Relaxed structures: AgNbO3/CaSn0.5Ge0.5O3 on SrTiO3(001)

Each layer is strained to the substrate's lattice, and an alloy is one ordered cell. In a superlattice, the layers' middles were held while the interfaces relaxed.

Bulk CaSn0.5Ge0.5O3, strained in its (001) plane, started from a⁻a⁻c⁺ tilts (CaSn0.5Ge0.5O3), relaxed in r2SCAN:
{"group": "P2_1/c", "cell": {"a": 5.524, "b": 5.524, "c": 9.386, "beta": 126.03}, "sites": [["Ca", "4e", 0.2401, 0.5437, 0.7491], ["Ge", "2c", 0, 0, 0.5], ["O", "4e", 0.1512, 0.7185, 0.4537], ["O", "4e", 0.2367, 0.2008, 0.4555], ["O", "4e", 0.3274, 0.5258, 0.2392], ["Sn", "2b", 0.5, 0, 0]]}

Bulk CaSn0.5Ge0.5O3, strained in its (001) plane, started from a⁻a⁻c⁻ tilts (CaSn0.5Ge0.5O3), relaxed in r2SCAN:
{"group": "C2/m", "cell": {"a": 9.359, "b": 5.524, "c": 5.524, "beta": 125.69}, "sites": [["Ca", "4i", 0.2486, 0, 0.2343], ["Ge", "2b", 0, 0.5, 0], ["O", "4i", 0.239, 0.5, 0.3315], ["O", "8j", 0.0506, 0.258, 0.8115], ["Sn", "2c", 0, 0, 0.5]]}

A superlattice of the two layers (11 Ag, 13 Ca, 7 Ge, 11 Nb, 72 O and 6 Sn atoms), relaxed in r2SCAN:
120
Lattice="5.524 0 0 0 5.524 0 -0.0117 0 46.387" pbc="T T T"
Nb 5.487 0.054 0.094
Ge 2.753 2.814 0.05
O 3.959 1.239 0.228
O 4.278 3.958 0.21
Ag 0.049 2.773 1.907
O 2.462 2.815 1.909
Ag 2.783 5.452 1.929
O 0.321 0.05 1.989
O 3.909 1.141 3.727
O 4.362 3.93 3.721
Nb 2.9 2.742 3.857
Nb 0.14 0.035 4.006
O 1.133 1.634 4.141
O 1.602 4.367 4.155
Ag 2.79 0.033 5.922
O 3.029 2.703 5.904
Ag 0.01 2.834 5.92
O 5.231 5.465 5.926
O 1.154 1.606 7.698
O 1.608 4.368 7.698
Nb 0 0 7.897
Nb 2.762 2.762 7.897
O 3.916 1.156 8.097
O 4.37 3.918 8.097
O 0.277 0.057 9.871
Ag 0.002 2.713 9.871
O 2.485 2.819 9.871
Ag 2.76 5.475 9.871
O 3.916 1.156 11.646
O 4.37 3.918 11.646
Nb 0 0 11.846
Nb 2.762 2.762 11.846
O 1.154 1.606 12.045
O 1.608 4.368 12.045
Ag 2.764 0.049 13.82
O 3.039 2.705 13.82
Ag -0.002 2.811 13.82
O 5.247 5.467 13.82
O 1.14 1.623 15.566
O 1.632 4.388 15.593
Nb 2.733 2.629 15.808
Nb 0.027 5.391 15.779
O 3.929 1.172 16.004
O 4.369 3.934 16.014
O 0.312 0.107 17.759
Ag 0.03 2.688 17.759
O 2.454 2.81 17.777
Ag 2.774 5.463 17.751
O 4.424 3.896 19.437
O 3.884 1.113 19.566
Nb -0.004 0.138 19.716
Nb 2.83 2.921 19.766
O 1.235 1.543 20.039
O 1.674 4.4 20.014
O 5.109 5.387 21.617
O 3.148 2.723 21.693
Ca 2.757 0.3 21.775
Ag 0.027 2.868 21.788
O 1.292 1.607 23.268
O 1.761 4.376 23.323
Ge 2.772 2.786 23.616
Sn 0.029 5.477 23.606
O 3.889 1.222 23.884
O 4.285 3.899 24.012
O 2.275 2.872 25.432
Ca 5.474 2.505 25.51
Ca 2.817 5.3 25.483
O 0.482 0.141 25.588
O 3.977 1.111 27.063
O 4.44 3.962 27.064
Sn 2.763 2.763 27.408
Ge 0 5.52 27.408
O 1.553 4.413 27.745
O 1.094 1.548 27.761
O 5.034 5.382 29.226
Ca 2.708 0.241 29.31
Ca 0.047 3.001 29.294
O 3.246 2.617 29.39
O 1.204 1.653 30.868
O 1.667 4.317 30.854
Sn -0.005 0 31.206
Ge 2.757 2.762 31.206
O 4.311 3.871 31.543
O 3.848 1.207 31.557
O 2.27 2.905 33.022
Ca 5.469 2.52 33.11
Ca 2.806 5.282 33.096
O 0.481 0.143 33.185
O 4.427 3.969 34.65
O 3.965 1.109 34.663
Ge -0.006 0 35.001
Sn 2.756 2.762 35.001
O 1.547 4.415 35.339
O 1.084 1.555 35.352
O 5.03 5.381 36.817
Ca 2.705 0.242 36.905
Ca 0.043 3.004 36.892
O 3.241 2.619 36.98
O 1.2 1.655 38.472
O 1.664 4.319 38.458
Sn -0.01 0.003 38.807
Ge 2.754 2.764 38.806
O 3.843 1.211 39.165
O 4.304 3.875 39.154
O 2.27 2.907 40.635
Ca 5.46 2.526 40.733
Ca 2.799 5.286 40.713
O 0.464 0.14 40.798
O 3.95 1.1 42.306
O 4.426 3.966 42.312
Ge -0.005 0.003 42.626
Sn 2.738 2.757 42.622
O 1.065 1.569 42.965
O 1.546 4.426 42.959
Ca 0.016 2.991 44.55
O 5.114 5.438 44.475
Ca 2.713 0.199 44.564
O 3.187 2.638 44.607
O 1.262 1.516 46.109
O 1.527 4.228 46.085
